Relaxed structures: Pm-3m TiIr3(111) on Pm-3m ZrIr3(111)

1 cell of TiIr3(111) on 1 of ZrIr3(111), with [01-1] along [10-1]; the film is strained by +2.6% and +2.6% in the plane and −1.0% along its normal. The learned potential PET-MAD placed the film on the substrate, for up to three pairs of terminations. DFT then relaxed up to 6 Å on each side of the interface, with the rest of the substrate held and the rest of the film rigid, and the same atoms of each slab alone.

The interface (36 Ir, 6 Ti and 6 Zr atoms), relaxed in r2SCAN+rVV10:
48
Lattice="5.5759 0 0 -2.7879 4.8288 0 0 0 38.4" pbc="T T F"
Ir 0.003 1.609 6.975
Zr 2.792 1.608 6.971
Ir -1.395 4.023 6.974
Ir 1.392 4.019 6.974
Ir 1.399 0.811 9.186
Ir 4.178 0.807 9.185
Zr -0.005 3.222 9.17
Ir 2.787 3.213 9.185
Zr 0 0 11.466
Ir 2.788 0 11.466
Ir -1.394 2.414 11.466
Ir 1.394 2.414 11.466
Ir 0 1.61 13.741
Zr 2.788 1.609 13.738
Ir -1.394 4.024 13.743
Ir 1.393 4.023 13.741
Ir 1.397 0.802 16.016
Ir 4.183 0.803 16.015
Zr 0.003 3.216 16.017
Ir 2.79 3.216 16.016
Ir 2.79 0.021 18.309
Ir 1.415 2.4 18.31
Ir 4.163 2.399 18.309
Zr -2.785 4.825 18.267
Ir 0.005 1.633 20.541
Ti 2.792 1.605 20.489
Ir -1.363 4.004 20.54
Ir 1.374 4.004 20.541
Ir 1.399 0.796 22.709
Ir 4.195 0.794 22.712
Ti 0.005 3.214 22.722
Ir 2.795 3.214 22.709
Ir -1.388 2.404 24.905
Ir 1.414 2.4 24.902
Ti -2.778 4.819 24.899
Ir 0.009 4.824 24.905
Ir 0.015 1.6 27.086
Ti 2.803 1.598 27.087
Ir -1.379 4.012 27.087
Ir 1.409 4.012 27.086
Ir 1.409 0.793 29.291
Ir 4.196 0.794 29.291
Ti 0.01 3.199 29.348
Ir 2.802 3.208 29.291
Ti -2.772 4.82 31.333
Ir -1.35 2.419 31.422
Ir 1.384 2.415 31.423
Ir 0.016 4.78 31.422

The strained slab of Pm-3m TiIr3(111) alone (18 Ir and 6 Ti atoms), relaxed in r2SCAN+rVV10:
24
Lattice="5.5759 0 0 -2.7879 4.8288 0 0 0 24" pbc="T T F"
Ir -0.005 1.648 6.598
Ti 2.778 1.61 6.637
Ir -1.374 4.006 6.597
Ir 1.351 4 6.598
Ir 1.405 0.813 8.707
Ir 4.162 0.81 8.705
Ti -0.002 3.213 8.696
Ir 2.781 3.197 8.707
Ir 1.394 2.408 10.901
Ir 4.175 2.41 10.902
Ir -0.005 4.827 10.902
Ti 2.787 4.823 10.948
Ir -0.001 1.606 13.092
Ti 2.787 1.604 13.093
Ir -1.395 4.018 13.093
Ir 1.392 4.018 13.092
Ir 1.392 0.799 15.297
Ir 4.18 0.801 15.297
Ir 2.785 3.215 15.297
Ti -0.007 3.206 15.354
Ti 2.787 4.826 17.339
Ir -1.366 2.426 17.429
Ir 1.368 2.421 17.429
Ir 0 4.787 17.428
